Relaxed structures: Y3Ti on amorphous ZrO2

The learned potential PET-MAD made the oxide and the electrode by melting and quenching. DFT then relaxed the atoms toward forces of 0.1 eV/Å.

A periodic stack of oxide and electrode (O84Ti11Y31Zr42), relaxed in r2SCAN:
168
Lattice="10.5 0 0 0 10.5 0 0 0 24.8873" pbc="T T T"
Zr 0.763 5.83 0.119
Zr 3.536 9.231 0.135
Zr 3.079 2.344 0.239
Zr 9.038 9.18 0.725
Zr 9.81 2.228 0.93
O 7.74 7.505 0.851
O 0.031 7.614 1.001
Zr 6.503 0.964 1.081
O 0.205 4.109 1.11
O 4.503 7.721 1.145
O 3.046 0.378 1.156
O 4.948 2.572 1.205
O 10.431 0.196 1.496
O 7.734 2.665 1.471
Zr 6.439 4.303 1.795
O 7.367 9.785 1.825
O 4.537 5.299 1.853
O 1.826 5.894 2.022
O 2.33 2.688 2.103
O 2.323 8.598 2.174
Zr 1.601 10.444 2.636
Zr 6.89 7.883 2.725
O 7.344 5.738 2.826
O 5.502 0.841 2.932
Zr 3.579 6.89 2.87
O 10.219 2.479 3.041
Zr 0.525 7.408 3.016
Zr 1.065 4.096 3.188
Zr 4.042 2.455 3.297
O 8.986 7.989 3.275
O 5.808 3.56 3.638
O 10.251 5.62 3.624
O 5.147 7.619 3.862
O 8.446 0.583 3.991
O 0.548 9.324 4.038
O 2.73 0.867 4.059
O 2.954 4.058 4.184
O 2.178 7.085 4.416
Zr 6.489 0.479 4.617
Zr 8.379 6.197 4.666
Zr 9.328 2.277 4.91
Zr 9.073 9.362 4.949
O 0.6 3.447 5.337
O 4.533 2.171 5.391
O 8.417 4.122 5.356
O 5.033 9.874 5.51
Zr 6.216 3.814 5.615
O 6.433 5.853 5.698
Zr 6.147 8.083 5.685
O 7.243 1.977 5.865
Zr 3.412 0.426 5.968
O 9.983 6.867 6.018
O 9.711 0.845 6.268
Zr 2.694 3.612 6.31
Zr 1.463 7.459 6.375
O 7.515 9.676 6.489
O 2.414 9.306 6.76
O 2.074 1.654 6.929
O 1.907 5.443 6.866
O 4.743 4.243 7.027
Y 10.115 4.742 6.958
O 4.95 7.748 7.377
Y 8.821 8.027 7.713
Y 0.62 10.467 7.688
Y 7.77 0.994 7.785
Y 5.897 5.993 8.005
Y 3.746 8.801 8.799
Ti 2.346 2.083 8.899
Y 4.951 3.098 8.995
Y 2.154 5.248 9.164
Y 0.446 7.74 10.129
Y 8.521 5.562 10.185
Y 10.384 2.818 10.527
Y 8.599 10.397 10.835
Y 5.228 0.64 11.068
Ti 7.42 2.881 11.183
Y 1.925 0.09 11.254
Y 5.619 5.423 11.778
Ti 6.058 8.398 11.814
Y 2.969 3.479 11.871
Y 2.853 7.35 12.092
Ti 0.551 5.292 12.388
Y 8.993 7.921 12.753
Y 9.265 1.669 13.708
Y 8.319 4.836 13.726
Ti 7.031 10.039 13.71
Y 5.454 2.634 13.814
Ti 1.924 1.381 13.896
Ti 0.765 9.698 14.021
Y 4.076 9.571 14.091
Ti 6.606 7.5 14.437
Ti 0.645 7.127 14.549
Y 3.781 6.253 15.079
Y 1.461 3.951 15.164
Ti 9.01 8.911 15.604
Y 7.016 1.019 16.732
Y 0.158 1.162 16.701
Y 3.55 1.563 16.768
Y 6.054 4.659 16.825
Y 9.404 5.707 16.934
O 4.636 6.281 17.217
O 5.477 2.625 17.33
Y 5.644 8.332 17.288
Y 1.592 8.539 17.259
O 5.37 10.437 18.123
O 7.724 4.802 18.279
Ti 9.013 8.494 18.413
O 10.497 4.447 18.536
O 3.56 8.359 18.463
O 3.759 4.217 18.735
O 3.197 1.719 19.029
O 7.419 1.727 18.964
O 0.054 1.907 18.964
Zr 1.705 3.35 19.083
Zr 3.559 6.255 19.095
O 7.09 8.259 19.087
O 0.486 8.495 19.271
Zr 8.743 3.275 19.391
Zr 5.135 2.794 19.477
Zr 3.642 10.169 19.484
Zr 6.827 10.289 19.717
Zr 0.435 0.024 19.761
Zr 0.267 6.523 19.78
Zr 7.593 6.324 19.883
O 8.917 9.923 19.858
O 5.425 6.374 20.014
O 1.99 5.115 20.339
O 6.653 3.839 20.459
O 5.228 1.081 20.58
O 9.273 5.188 20.615
O 5.175 9.256 20.78
O 3.142 7.33 21.021
O 2.146 10.131 21.087
O 4.275 3.334 21.337
O 1.593 2.645 21.435
O 8.971 2.688 21.37
Zr 8.99 8.758 21.645
O 7.341 7.498 21.747
Zr 5.12 7.454 21.764
O 0.228 7.604 21.767
O 7.285 10.315 21.918
O 10.117 0.203 22.089
Zr 2.651 4.301 22.131
Zr 5.947 3.931 22.405
Zr 2.015 8.248 22.424
Zr 5.183 0.255 22.526
Zr 9.504 4.419 22.576
O 7.561 5.114 22.561
O 4.465 5.469 22.588
Zr 1.487 0.98 22.73
Zr 8.419 1.333 22.808
O 0.918 4.99 23.023
O 4.019 9.044 22.952
O 6.409 2.043 23.096
O 3.498 1.364 23.264
O 8.82 8.552 23.703
O 5.657 7.295 23.758
O 9.195 2.918 23.91
Zr 7.629 6.798 23.888
O 1.731 9.679 23.856
O 2.515 7.063 24.147
O 9.385 5.76 24.199
O 3.092 4.235 24.341
O 1.109 1.928 24.479
O 6.184 4.883 24.705
Zr 4.381 5.95 24.742
O 5.354 10.397 24.66
O 8.422 0.614 24.779

A periodic stack of oxide and electrode (O84Ti11Y31Zr42), relaxed in r2SCAN:
168
Lattice="10.5 0 0 0 10.5 0 0 0 25.4167" pbc="T T T"
Zr 6.692 5.241 0.101
O 2.689 1.157 0.237
Zr 1.739 3.193 0.153
O 0.194 1.887 0.814
Zr 9.011 8.742 0.894
Zr 8.968 2.979 0.99
O 0.143 4.371 1.037
O 2.985 6.578 1.209
O 5.618 1.071 1.423
O 10.476 7.021 1.356
O 3.147 3.459 1.574
O 0.312 9.538 1.601
O 8.519 0.271 1.758
O 8.306 5.039 1.756
O 5.632 5.108 1.804
Zr 1.917 8.293 1.767
O 7.207 2.808 1.971
Zr 3.683 1.312 2.104
O 3.309 9.772 2.286
O 8.033 7.998 2.411
Zr 0.078 0.759 2.641
Zr 3.659 5.239 2.654
Zr 10.18 5.594 2.85
Zr 7.137 0.918 3.054
O 1.845 1.609 3.105
O 9.351 2.223 3.25
Zr 6.943 4.426 3.303
O 1.633 5.413 3.427
O 5.926 9.731 3.463
O 4.282 6.895 3.703
O 1.969 8.216 3.767
O 4.267 1.614 4.033
O 4.953 4.352 4.115
Zr 7.294 8.391 4.218
Zr 4.033 8.917 4.21
O 8.976 4.509 4.276
O 10.028 6.882 4.375
O 8.243 10.229 4.52
O 7.05 2.527 4.553
O 7.001 6.168 4.553
O 0.338 0.29 4.671
Zr 2.136 1.366 5.173
Zr 1.574 6.846 5.224
Zr 9.191 2.635 5.351
Zr 5.18 2.7 5.562
Zr 4.919 6.15 5.64
O 5.642 8.241 5.595
O 3.206 10.184 5.563
O 0.673 2.87 5.783
O 2.935 5.456 5.914
Zr 8.731 5.919 5.903
O 8.38 8.063 6.079
Zr 9.762 9.733 6.068
O 3.236 2.667 6.383
O 0.789 8.347 6.505
O 5.47 4.374 6.652
O 0.228 5.678 6.705
O 9.146 1.145 6.845
O 8.51 3.97 6.802
Zr 1.771 4.165 7.035
O 5.709 1.516 7.086
Y 2.641 9.273 7.442
Y 6.654 8.135 7.601
Y 7.431 0.988 8.224
Y 0.145 7.26 8.43
Y 3.942 2.003 8.501
Y 6.327 4.913 8.521
Y 0.457 1.213 8.578
Y 9.376 4.227 8.871
Y 3.587 6.599 9.678
Ti 1.73 3.73 9.979
Y 8.429 8.704 10.631
Ti 1.384 9.487 10.685
Y 4.978 9.69 10.877
Y 6.877 2.507 11.111
Ti 4.133 3.872 11.097
Ti 2.594 1.4 11.263
Ti 5.971 5.586 11.621
Y 10.005 1.357 11.682
Y 1.049 6.803 11.877
Y 8.807 5.339 12.283
Ti 3.868 6.136 12.878
Ti 7.507 0.073 12.956
Y 1.565 3.713 13.15
Ti 9.94 9.144 13.27
Y 4.813 1.792 13.629
Y 6.487 7.984 13.589
Y 2.787 9.204 13.559
Y 8.283 2.518 14.286
Ti 9.767 7.292 14.696
Y 6.05 5.012 14.807
Ti 2.316 6.276 14.942
Y 0.725 0.976 15.194
Y 10.267 4.575 16.041
Y 3.123 3.639 16.334
Ti 4.552 7.543 16.255
Y 8.052 9.73 16.282
Y 1.373 8.437 16.674
Y 4.109 0.22 16.758
Y 6.92 2.646 17.252
Y 7.754 6.59 17.463
O 0.274 4.228 18.15
O 7.779 8.685 18.339
O 3.039 4.079 18.522
Y 10.32 1.518 18.686
Y 4.979 5.365 18.804
Zr 1.75 5.744 18.82
O 1.215 7.772 18.804
O 5.468 3.058 18.852
Zr 5.739 8.993 18.92
O 4.138 0.319 19.042
O 8.281 2.72 19.057
Zr 9.746 8.546 19.334
Zr 3.508 2.306 19.499
O 9.024 6.49 19.485
Zr 2.391 9.5 19.596
Zr 9.53 4.372 19.745
O 9.225 0.013 19.801
O 1.786 1.042 19.943
O 6.005 7.089 19.966
O 3.334 6.239 20.083
O 6.521 10.378 20.355
Zr 6.765 3.133 20.468
O 0.76 5.316 20.616
O 4.178 8.888 20.639
O 10.343 2.662 20.68
O 0.756 9.054 20.892
Zr 7.555 6.253 21.07
O 4.923 2.064 21.192
O 5.608 4.701 21.211
O 2.57 3.24 21.372
O 8.779 8.278 21.449
O 8.304 4.344 21.624
Zr 4.455 6.952 21.588
Zr 8.276 10.399 21.559
Zr 5.016 0.065 21.729
Zr 1.183 1.651 21.867
O 7.529 1.854 21.946
O 2.767 0.292 22.496
Zr 1.634 4.908 22.452
Zr 0.172 7.909 22.538
O 9.869 0.834 22.607
O 6.4 6.957 22.559
O 2.018 7.081 22.608
O 6.596 9.873 22.845
Zr 4.55 3.407 22.893
O 3.736 5.418 22.919
O 10.136 5.979 22.901
Zr 8.923 2.851 23.058
O 4.274 8.307 23.224
O 0.455 3.219 23.258
O 4.957 1.228 23.669
O 2.9 3.212 23.94
O 5.939 3.896 24.216
Zr 6.295 8.18 24.197
O 10.134 8.117 24.437
Zr 3.35 10.251 24.398
Zr 3.199 6.81 24.536
O 1.571 5.394 24.612
O 8.671 4.319 24.677
O 8.142 1.902 24.754
Zr 6.457 0.718 25.014
Zr 9.982 5.948 24.969
O 5.217 6.605 25.04
O 7.899 6.897 25.116
O 2.351 8.625 25.112
O 7.641 9.535 25.061
O 5.099 9.607 25.191

A periodic stack of oxide and electrode (O84Ti11Y31Zr42), relaxed in r2SCAN:
168
Lattice="10.5 0 0 0 10.5 0 0 0 24.9906" pbc="T T T"
Zr 4.069 0.751 0.147
O 2.439 2.241 0.09
Zr 3.586 4.171 0.25
Zr 7.186 2.302 0.266
O 8.886 3.578 0.313
Zr 7.152 9.574 0.294
O 5.078 2.605 0.441
O 5.279 5.373 0.437
O 1.114 8.237 0.511
O 0.467 0.782 0.912
O 2.242 5.622 0.897
O 9.132 8.968 1.048
O 8.242 0.755 1.104
O 2.986 10.217 1.499
O 5.684 0.421 1.59
O 7.638 5.869 1.646
O 0.597 3.366 1.803
O 10.143 5.871 2.05
O 6.999 3.235 2.058
Zr 5.624 6.63 2.095
O 4.083 7.928 2.053
O 6.716 8.42 2.107
Zr 2.174 1.679 2.231
O 3.282 3.642 2.263
Zr 8.843 7.453 2.436
Zr 1.806 8.715 2.384
Zr 8.979 4.003 2.524
Zr 9.587 0.177 2.595
Zr 5.13 2.391 2.729
Zr 1.613 4.986 2.868
Zr 4.831 9.575 2.945
O 1.168 0.109 3.285
O 1.845 6.939 3.317
O 10.315 8.664 3.26
O 9.485 2.109 3.43
O 3.88 0.899 3.633
O 5.709 6.356 3.99
O 3.059 8.966 4.2
O 8.433 10.213 4.211
O 6.497 1.826 4.274
O 1.889 2.411 4.345
O 8.005 4.442 4.258
O 0.033 4.499 4.267
O 4.711 3.58 4.394
O 8.397 7.344 4.517
O 5.769 9.309 4.695
O 2.579 5.17 4.781
Zr 2.411 0.236 5.056
Zr 10.455 2.558 5.223
Zr 2.5 7.169 5.328
Zr 6.425 3.709 5.385
Zr 9.526 9.04 5.548
Zr 6.947 0.335 5.598
Zr 9.291 5.67 5.579
Zr 6.468 7.484 5.659
O 0.457 0.572 5.824
Zr 3.095 3.532 5.823
O 0.421 7.276 5.807
O 7.193 5.56 6.399
O 4.365 7.277 6.377
O 3.478 1.279 6.572
O 9.291 3.591 6.642
O 2.238 9.257 6.705
O 6.726 2.204 6.781
O 1.327 2.987 6.793
O 8.569 0.229 6.864
O 4.804 4.017 6.92
Y 4.286 9.184 7.639
Y 1.449 0.863 7.906
Y 0.734 7.67 8.088
Y 4.964 2.133 8.202
Y 8.461 2.075 8.169
Y 4.226 5.771 8.174
Y 7.924 5.819 8.447
Y 7.823 9.197 8.395
Y 0.74 4.319 8.465
Y 2.632 2.396 10.743
Ti 2.301 6.469 10.786
Y 3.041 9.564 10.837
Y 5.579 7.366 10.878
Y 6.318 0.599 11.131
Y 6.918 3.948 11.237
Y 10.054 9.811 11.229
Y 9.718 6.333 11.26
Y 9.893 2.586 11.458
Ti 4.146 4.827 11.476
Ti 1.475 8.374 13.011
Y 1.583 4.561 13.191
Ti 1.744 0.638 13.277
Y 7.568 8.145 13.361
Ti 3.588 6.78 13.457
Y 4.357 2.557 13.703
Ti 5.795 5.403 13.65
Y 7.738 1.862 14.014
Ti 8.768 4.939 13.951
Y 4.467 9.739 14.005
Ti 10.441 6.961 14.174
Ti 0.215 2.479 14.639
Y 9.973 10.098 14.92
Ti 5.381 7.314 15.635
Y 3.573 4.911 16.217
Y 2.188 7.969 16.341
Y 6.816 4.318 16.435
Y 0.154 4.845 16.509
Y 2.567 1.087 16.583
Y 8.558 7.564 16.67
Y 6.213 0.093 17.035
Y 9.087 2.002 17.54
O 1.74 5.999 17.642
O 6.819 2.468 17.946
O 1.99 9.754 18.036
O 4.291 0.977 18.241
Ti 5.772 7.126 18.228
O 9.956 3.98 18.405
O 4.258 4.533 18.388
O 9.66 8.14 18.738
O 6.04 9.338 18.905
Zr 3.91 9.454 18.931
Zr 5.045 2.785 19.023
O 10.451 1.416 19.169
Zr 0.19 9.892 19.182
Zr 3.008 6.121 19.255
Zr 10.346 6.176 19.369
Zr 7.776 8.402 19.748
O 4.37 7.603 19.802
O 6.573 6.533 19.974
Zr 10.498 3.202 20.226
O 1.427 4.824 20.206
O 1.619 7.552 20.207
O 6.177 3.711 20.584
O 8.898 10.05 20.625
Zr 7.895 4.975 20.719
O 3.87 2.443 20.772
O 3.781 10.087 20.942
O 1.233 10.163 20.916
O 9.011 6.918 20.994
O 3.845 5.471 21.123
O 8.774 2.787 21.241
O 6.399 1.025 21.383
Zr 5.299 6.787 21.577
O 6.737 8.558 21.733
Zr 2.516 1.041 21.774
O 1.33 2.688 21.785
Zr 2.034 8.408 22.013
Zr 8.374 0.882 22.066
Zr 2.299 4.554 22.131
Zr 5.458 2.745 22.238
Zr 5.321 9.923 22.425
O 7.035 5.946 22.501
O 4.079 8.115 22.481
O 2.012 6.444 22.931
Zr 8.55 7.663 22.853
O 4.205 1.165 23.026
O 0.175 8.153 23.069
O 3.909 3.898 23.212
O 1.949 10.189 23.383
O 9.945 1.309 23.503
O 8.631 9.621 23.532
O 6.815 3.607 23.604
O 6.867 0.848 23.782
O 1.127 4.308 23.924
O 9.316 6.083 24.041
O 5.211 9.555 24.411
Zr 0.078 9.871 24.383
O 7.2 7.569 24.489
Zr 7.371 5.409 24.584
Zr 0.797 6.408 24.562
Zr 0.295 2.683 24.823

A periodic stack of oxide and electrode (O84Ti11Y31Zr42), relaxed in r2SCAN:
168
Lattice="10.5 0 0 0 10.5 0 0 0 24.926" pbc="T T T"
O 5.994 4.081 0.002
Zr 7.743 5.387 0.214
Zr 7.205 8.643 0.239
O 8.651 3.059 0.33
Zr 3.97 9.533 0.269
O 7.824 0.135 0.478
Zr 6.874 2.047 0.459
Zr 4.225 5.641 0.545
O 2.147 5.951 0.586
O 10.321 1.268 1.213
O 3.914 7.658 1.177
O 8.159 7.225 1.296
O 10.402 9.054 1.415
O 0.642 3.709 1.465
O 2.599 10.256 1.485
O 5.182 1.512 1.554
O 3.496 4.117 1.749
O 5.745 9.248 1.741
O 0.095 6.443 1.87
O 8.126 4.601 2.138
O 5.666 6.008 2.091
O 7.56 1.909 2.533
Zr 9.404 2.872 2.465
Zr 0.958 0.139 2.562
Zr 1.565 5.213 2.638
Zr 3.961 2.512 2.902
Zr 4.738 7.588 3.044
Zr 9.556 7.811 3.023
Zr 6.647 0.137 3.128
O 8.319 9.484 3.405
O 2.272 1.508 3.549
O 3.107 6.531 3.537
Zr 6.834 5.128 3.56
O 10.179 1.398 3.829
O 10.452 4.032 3.858
O 5.294 3.741 3.976
O 0.521 9.256 4.026
O 8.116 6.646 4.099
O 5.087 1.185 4.235
O 0.452 6.468 4.227
O 2.546 3.997 4.268
O 5.533 9.061 4.342
O 5.557 6.415 4.752
O 7.527 0.799 5.037
Zr 1.079 2.607 5.024
O 7.864 3.97 4.952
Zr 9.351 10.2 5.254
Zr 3.934 5.061 5.389
Zr 9.544 5.471 5.375
Zr 6.504 2.496 5.464
Zr 1.293 7.836 5.541
Zr 6.874 7.829 5.815
Zr 4.415 10.433 5.814
O 2.781 9.249 6.106
O 2.767 6.49 6.307
O 0.109 1.179 6.353
O 0.126 3.965 6.459
O 5.363 3.948 6.583
O 8.066 6.329 6.745
O 8.126 9.28 6.828
O 5.491 1.3 6.941
O 5.529 9.092 6.912
Y 1.484 10.454 7.586
Y 1.528 5.218 7.759
Y 3.945 7.828 7.839
Y 9.522 7.805 7.797
Y 9.702 2.564 7.946
Y 6.722 5.024 7.933
Y 3.98 2.678 7.972
Y 6.795 0.034 8.182
Ti 4.258 5.61 10.012
Y 3.282 0.222 10.486
Ti 0.863 2.157 10.623
Y 1.559 7.289 10.556
Ti 2.454 4.194 10.678
Ti 10.423 4.697 10.72
Y 10.029 10.019 10.736
Y 7.712 6.672 10.962
Y 8.427 2.733 11.175
Y 5.401 3.315 11.264
Y 4.535 7.879 12.045
Y 6.518 10.426 12.005
Ti 8.787 8.607 13.079
Y 3.479 5.098 13.4
Ti 9.121 0.693 13.517
Y 0.447 3.198 13.537
Y 3.76 1.773 13.641
Y 1.57 9.702 13.624
Y 7.544 4.944 13.748
Y 0.314 6.561 13.735
Ti 6.714 2.158 14.157
Ti 6.546 7.653 14.311
Ti 4.645 9.53 14.801
Ti 7.267 10.178 14.941
Ti 3.765 7.212 15.252
Y 9.503 8.715 16.049
Y 8.955 2.095 16.435
Y 5.195 4.542 16.452
Y 1.932 1.724 16.732
Y 1.621 5.343 16.701
Y 8.678 5.474 16.915
Y 5.552 1.168 17.147
Y 6.025 7.96 17.239
Y 2.112 8.893 17.178
O 0.174 1.548 18.141
O 2.16 3.486 18.065
O 7.574 1.645 18.232
O 3.497 0.974 18.297
O 5.209 3.162 18.325
O 10.403 9.245 18.255
O 10.431 5.398 18.381
O 6.184 9.966 18.448
O 6.932 5.458 18.496
Zr 8.247 10.22 18.675
Zr 7.224 3.479 19.047
Zr 0.235 3.488 19.123
Zr 3.366 6.79 19.249
Zr 10.2 7.289 19.182
O 5.232 7.726 19.388
O 2.564 9.062 19.414
Zr 3.57 2.801 19.597
Zr 4.432 9.835 19.593
Zr 0.873 0.093 19.733
O 8.221 8.518 19.836
O 3.255 4.892 19.92
O 9.013 3.187 20.202
Zr 7.04 6.813 20.191
O 9.425 0.452 20.336
O 1.673 2.078 20.375
O 8.941 6.177 20.709
O 4.367 1.108 20.752
O 0.747 4.64 20.943
O 6.64 3.117 21.037
O 0.061 8.583 21.021
O 7.123 0.18 21.297
O 5.713 5.792 21.403
O 3.179 7.004 21.404
O 4.628 9.2 21.536
Zr 8.354 1.911 21.668
O 1.844 10.394 21.657
O 3.794 3.293 21.813
Zr 8.632 9.227 21.799
Zr 2.53 5.03 21.934
O 6.981 7.947 21.954
Zr 1.843 8.43 22.181
Zr 9.739 5.142 22.253
Zr 5.413 0.406 22.407
Zr 2.376 1.694 22.498
Zr 5.847 4.132 22.68
Zr 5.085 7.463 22.666
O 9.618 3.148 22.757
O 0.99 6.434 22.83
O 9.14 0.429 22.904
O 7.667 4.936 23.05
O 6.571 1.99 23.312
O 1.727 3.615 23.345
O 4.159 5.451 23.417
O 3.773 0.773 23.661
O 3.381 8.292 23.68
O 8.802 8.573 23.847
O 0.945 1.207 23.901
O 0.878 8.864 23.935
O 5.721 9.441 23.9
O 9.726 5.498 24.394
O 6.163 6.851 24.469
Zr 0.203 2.97 24.553
Zr 9.996 10.269 24.624
Zr 0.566 7.011 24.908

A periodic stack of oxide and electrode (O84Ti11Y31Zr42), relaxed in r2SCAN:
168
Lattice="10.5 0 0 0 10.5 0 0 0 24.9952" pbc="T T T"
Zr 4.783 5.344 0.05
Zr 2.577 7.878 0.148
Zr 2.407 2.75 0.213
Zr 10.059 0.12 0.491
Zr 7.608 3.442 0.489
Zr 10.078 5.715 0.636
O 3.775 1.352 0.968
O 6.088 9.923 1.094
O 0.99 4.089 1.189
O 3.524 4.137 1.216
O 1.304 6.716 1.243
O 1.096 1.379 1.329
O 8.874 1.785 1.312
O 3.359 9.222 1.376
O 3.936 6.684 1.545
O 6.7 7.45 1.623
O 6.321 2.178 1.654
O 6.203 4.712 1.654
O 8.875 4.439 1.902
O 9.02 9.783 2.175
Zr 7.305 0.479 2.34
O 9.432 6.876 2.303
Zr 5.042 8.336 2.422
Zr 2.747 0.503 2.517
Zr 2.399 5.328 2.466
Zr 10.463 2.889 2.67
Zr 7.576 6.052 2.86
Zr 5.644 3.348 3.331
O 1.099 9.699 3.538
O 4.202 1.695 3.636
O 1.7 2.041 3.624
Zr 9.725 8.427 3.619
O 3.856 4.395 3.728
O 6.428 9.482 3.716
O 0.86 4.556 3.772
O 3.79 9.63 3.761
O 5.579 6.902 3.881
O 7.213 4.445 4.123
O 2.634 6.658 4.085
O 6.703 1.517 4.152
O 9.418 1.982 4.166
O 8.16 7.27 4.45
Zr 5.13 0.259 4.899
Zr 2.393 8.527 4.933
Zr 0.501 0.786 5.077
O 9.189 9.723 5.103
Zr 3.086 2.815 5.194
O 0.403 7.639 5.189
Zr 4.308 5.889 5.41
Zr 8.246 1.034 5.607
O 5.176 3.586 5.611
Zr 0.974 5.707 5.589
Zr 6.594 8.127 5.594
O 4.377 8.316 5.797
O 2.681 4.631 6.143
O 1.452 2.192 6.232
Zr 7.682 4.643 6.208
O 4.004 1.205 6.322
O 9.642 5.05 6.309
O 6.271 6.175 6.284
O 1.724 9.792 6.404
O 6.566 10.27 6.387
O 7.703 2.652 6.787
O 9.927 0.739 7.017
Y 10.203 8.929 7.208
Y 5.534 2.463 7.53
Y 2.196 1.019 7.939
Y 3.548 8.114 7.897
Ti 6.215 6.52 8.266
Y 2.965 4.836 8.389
Y 9.102 1.983 8.598
Y 9.876 5.417 8.594
Y 6.527 9.736 8.762
Ti 8.631 7.821 9.766
Ti 0.862 7.6 9.93
Y 6.892 4.436 10.375
Ti 10.355 10.105 10.609
Y 4.314 2.178 10.736
Y 3.023 9.619 10.858
Y 0.882 2.729 11.137
Y 5.978 7.416 11.506
Y 7.876 1.174 11.593
Y 2.889 5.856 11.56
Y 9.845 5.789 11.962
Ti 8.759 8.67 12.358
Ti 0.975 8.407 12.569
Y 5.117 10.497 13.36
Ti 9.907 10.46 13.701
Y 2.167 1.303 13.941
Y 4.766 3.841 13.863
Ti 9.757 2.554 14.015
Y 7.829 5.075 14.306
Y 3.538 7.511 14.435
Ti 7.529 1.376 14.591
Ti 10.173 7.632 14.651
Y 7.167 8.435 14.823
Y 1.341 4.861 14.854
Y 1.724 9.465 16.436
Y 5.19 10.339 16.805
Y 8.867 10.149 16.947
Y 6.421 2.945 16.99
Y 5.487 6.288 17.059
Y 9.93 2.911 17.227
Y 9.087 6.637 17.457
Ti 2.094 6.574 17.706
Y 3.169 3.16 17.821
O 4.873 1.687 18.02
O 2.504 10.365 18.308
O 8.018 3.084 18.371
O 9.985 0.894 18.542
O 5.191 4.471 18.475
O 3.901 6.927 18.545
O 7.116 6.548 18.719
O 0.399 6.569 18.658
O 5.143 9.532 18.866
O 2.498 4.892 18.988
O 9.088 8.586 18.957
Zr 7.044 8.644 19.152
Zr 1.324 1.029 19.495
Zr 3.305 8.751 19.499
Zr 0.498 4.76 19.639
Zr 8.276 1.444 19.735
Zr 7.763 4.578 19.877
Zr 5.21 0.98 20.024
O 3.194 2.027 20.005
Zr 4.314 5.5 20.045
Zr 0.126 7.943 20.263
O 6.622 2.605 20.445
O 1.542 9.452 20.633
O 7.019 10.181 20.672
O 9.248 6.145 20.866
O 4.492 7.4 20.925
O 1.576 6.632 21.019
O 6.069 5.149 21.122
O 4.077 10.015 21.125
O 0.618 4.097 21.52
O 1.157 1.401 21.567
O 3.466 4.436 21.645
O 8.823 1.208 21.742
Zr 2.96 2.455 22.05
O 8.202 4.009 21.981
O 4.944 1.774 22.101
O 10.003 9.091 22.058
Zr 6.137 3.491 22.368
Zr 8.164 9.874 22.394
Zr 9.961 2.744 22.515
Zr 4.699 8.601 22.476
Zr 1.76 5.468 22.612
O 7.438 7.808 22.681
Zr 1.309 10.11 22.775
Zr 8.524 5.934 22.854
O 2.804 8.641 23.185
O 5.975 9.962 23.399
O 1.638 3.404 23.491
O 2.903 0.994 23.582
O 0.076 6.128 23.569
O 10.466 1.05 23.758
O 6.86 2.172 23.964
O 4.364 3.262 24.012
O 6.555 4.87 23.982
O 3.027 5.998 24.109
Zr 5.091 1.163 24.34
O 9.231 4.017 24.263
O 5.138 7.503 24.311
O 8.432 9.793 24.452
O 8.422 6.695 24.826
Zr 7.03 8.286 24.786
O 0.942 9.276 24.799
